Relaxed structures: Y3GeTe2

One point defect at a time was put into Y3GeTe2: Te-on-Ge antisite; H interstitial; B interstitial. The perfect cell has 24 atoms. Its lattice was held, and the atoms relaxed.

Y3GeTe2 (P-3m1), relaxed in PBEsol (VASP):
{"group": "P-3m1", "cell": {"a": 4.226, "c": 10.509}, "sites": [["Ge", "1b", 0, 0, 0.5], ["Te", "2d", "1/3", "2/3", 0.8272], ["Y", "1a", 0, 0, 0], ["Y", "2d", "1/3", "2/3", 0.358]]}

Y3GeTe2 (P-3m1), relaxed in r2SCAN+SOC (our DFT code):
{"group": "P-3m1", "cell": {"a": 4.281, "c": 10.701}, "sites": [["Ge", "1b", 0, 0, 0.5], ["Te", "2d", "1/3", "2/3", 0.1714], ["Y", "1a", 0, 0, 0], ["Y", "2d", "1/3", "2/3", 0.6399]]}

A neutral Te-on-Ge antisite in Y3GeTe2 (P-3m1), 24-atom cell, relaxed in r2SCAN (our DFT code):
{"group": "P-3m1", "cell": {"a": 8.563, "c": 10.702}, "sites": [["Ge", "3f", 0, 0.5, 0.5], ["Te", "1b", 0, 0, 0.5], ["Te", "2d", "1/3", "2/3", 0.1649], ["Te", "6i", 0.1657, 0.3314, 0.8271], ["Y", "1a", 0, 0, 0], ["Y", "2d", "1/3", "2/3", 0.6413], ["Y", "3e", 0, 0.5, 0], ["Y", "6i", 0.1773, 0.3546, 0.3537]]}

A neutral Te-on-Ge antisite in Y3GeTe2 (P-3m1), 24-atom cell, relaxed in PBEsol (VASP):
{"group": "P-3m1", "cell": {"a": 8.451, "c": 10.509}, "sites": [["Ge", "3f", 0, 0.5, 0.5], ["Te", "1b", 0, 0, 0.5], ["Te", "2d", "1/3", "2/3", 0.1654], ["Te", "6i", 0.1658, 0.3316, 0.826], ["Y", "1a", 0, 0, 0], ["Y", "2d", "1/3", "2/3", 0.6434], ["Y", "3e", 0, 0.5, 0], ["Y", "6i", 0.1763, 0.3526, 0.352]]}

A neutral Te-on-Ge antisite in Y3GeTe2 (P-3m1), 24-atom cell, relaxed in r2SCAN+SOC (our DFT code):
{"group": "P-3m1", "cell": {"a": 8.562, "c": 10.701}, "sites": [["Ge", "3f", 0, 0.5, 0.5], ["Te", "1b", 0, 0, 0.5], ["Te", "2d", "1/3", "2/3", 0.1649], ["Te", "6i", 0.1657, 0.3314, 0.8271], ["Y", "1a", 0, 0, 0], ["Y", "2d", "1/3", "2/3", 0.6413], ["Y", "3e", 0, 0.5, 0], ["Y", "6i", 0.1773, 0.3546, 0.3538]]}

A neutral H interstitial in Y3GeTe2 (P-3m1), 24-atom cell, relaxed in r2SCAN (our DFT code):
{"group": "P3m1", "cell": {"a": 8.563, "c": 10.702}, "sites": [["Ge", "1b", "1/3", "2/3", 0.4963], ["Ge", "3d", 0.3336, 0.1668, 0.5029], ["H", "1a", 0, 0, 0.0479], ["Te", "1a", 0, 0, 0.7996], ["Te", "1c", "2/3", "1/3", 0.1583], ["Te", "3d", 0.1724, 0.3448, 0.1814], ["Te", "3d", 0.5021, 0.0041, 0.8365], ["Y", "1a", 0, 0, 0.3616], ["Y", "1b", "1/3", "2/3", 0.9996], ["Y", "1c", "2/3", "1/3", 0.6443], ["Y", "3d", 0.171, 0.342, 0.6396], ["Y", "3d", 0.2933, 0.1467, 0.0038], ["Y", "3d", 0.5044, 0.0088, 0.3621]]}

A neutral H interstitial in Y3GeTe2 (P-3m1), 24-atom cell, relaxed in PBEsol (VASP):
{"group": "P3m1", "cell": {"a": 8.451, "c": 10.509}, "sites": [["Ge", "1b", "1/3", "2/3", 0.4947], ["Ge", "3d", 0.3326, 0.1663, 0.5034], ["H", "1a", 0, 0, 0.0503], ["Te", "1a", 0, 0, 0.799], ["Te", "1c", "2/3", "1/3", 0.158], ["Te", "3d", 0.1726, 0.3452, 0.1824], ["Te", "3d", 0.5026, 0.0052, 0.8354], ["Y", "1a", 0, 0, 0.3589], ["Y", "1b", "1/3", "2/3", 0.9988], ["Y", "1c", "2/3", "1/3", 0.6458], ["Y", "3d", 0.1718, 0.3436, 0.6419], ["Y", "3d", 0.2943, 0.1472, 0.0036], ["Y", "3d", 0.505, 0.01, 0.3603]]}

A neutral H interstitial in Y3GeTe2 (P-3m1), 24-atom cell, relaxed in r2SCAN+SOC (our DFT code):
{"group": "P3m1", "cell": {"a": 8.562, "c": 10.701}, "sites": [["Ge", "1b", "1/3", "2/3", 0.4962], ["Ge", "3d", 0.3337, 0.1669, 0.5029], ["H", "1a", 0, 0, 0.0477], ["Te", "1a", 0, 0, 0.7996], ["Te", "1c", "2/3", "1/3", 0.1583], ["Te", "3d", 0.1723, 0.3446, 0.1815], ["Te", "3d", 0.502, 0.004, 0.8365], ["Y", "1a", 0, 0, 0.3618], ["Y", "1b", "1/3", "2/3", 0.9998], ["Y", "1c", "2/3", "1/3", 0.6444], ["Y", "3d", 0.171, 0.342, 0.6396], ["Y", "3d", 0.2934, 0.1467, 0.0037], ["Y", "3d", 0.5044, 0.0087, 0.362]]}

A neutral B interstitial in Y3GeTe2 (P-3m1), 24-atom cell, relaxed in r2SCAN (our DFT code):
{"group": "P3m1", "cell": {"a": 8.563, "c": 10.702}, "sites": [["B", "1a", 0, 0, 0.3123], ["Ge", "1a", 0, 0, 0.5016], ["Ge", "3d", 0.0039, 0.502, 0.5099], ["Te", "1b", "1/3", "2/3", 0.1684], ["Te", "1c", "2/3", "1/3", 0.8273], ["Te", "3d", 0.1582, 0.3164, 0.8407], ["Te", "3d", 0.3694, 0.1847, 0.1759], ["Y", "1a", 0, 0, 0.0754], ["Y", "1b", "1/3", "2/3", 0.6523], ["Y", "1c", "2/3", "1/3", 0.3771], ["Y", "3d", 0.1703, 0.3406, 0.3588], ["Y", "3d", 0.3353, 0.1677, 0.6461], ["Y", "3d", 0.5008, 0.0017, 0.9972]]}

A neutral B interstitial in Y3GeTe2 (P-3m1), 24-atom cell, relaxed in PBEsol (VASP):
{"group": "P3m1", "cell": {"a": 8.451, "c": 10.509}, "sites": [["B", "1a", 0, 0, 0.3044], ["Ge", "1a", 0, 0, 0.4971], ["Ge", "3d", 0.0056, 0.5028, 0.5109], ["Te", "1b", "1/3", "2/3", 0.1688], ["Te", "1c", "2/3", "1/3", 0.8275], ["Te", "3d", 0.1573, 0.3147, 0.8399], ["Te", "3d", 0.3647, 0.1824, 0.1805], ["Y", "1a", 0, 0, 0.0631], ["Y", "1b", "1/3", "2/3", 0.6578], ["Y", "1c", "2/3", "1/3", 0.3765], ["Y", "3d", 0.1724, 0.3447, 0.3568], ["Y", "3d", 0.3356, 0.1678, 0.6481], ["Y", "3d", 0.501, 0.0021, 0.9988]]}

A neutral B interstitial in Y3GeTe2 (P-3m1), 24-atom cell, relaxed in r2SCAN+SOC (our DFT code):
{"group": "P3m1", "cell": {"a": 8.562, "c": 10.701}, "sites": [["B", "1a", 0, 0, 0.3124], ["Ge", "1a", 0, 0, 0.5017], ["Ge", "3d", 0.004, 0.502, 0.5099], ["Te", "1b", "1/3", "2/3", 0.1683], ["Te", "1c", "2/3", "1/3", 0.8272], ["Te", "3d", 0.1581, 0.3163, 0.8407], ["Te", "3d", 0.3696, 0.1848, 0.1758], ["Y", "1a", 0, 0, 0.0758], ["Y", "1b", "1/3", "2/3", 0.6524], ["Y", "1c", "2/3", "1/3", 0.3772], ["Y", "3d", 0.1703, 0.3406, 0.3588], ["Y", "3d", 0.3353, 0.1676, 0.6461], ["Y", "3d", 0.5008, 0.0017, 0.9971]]}
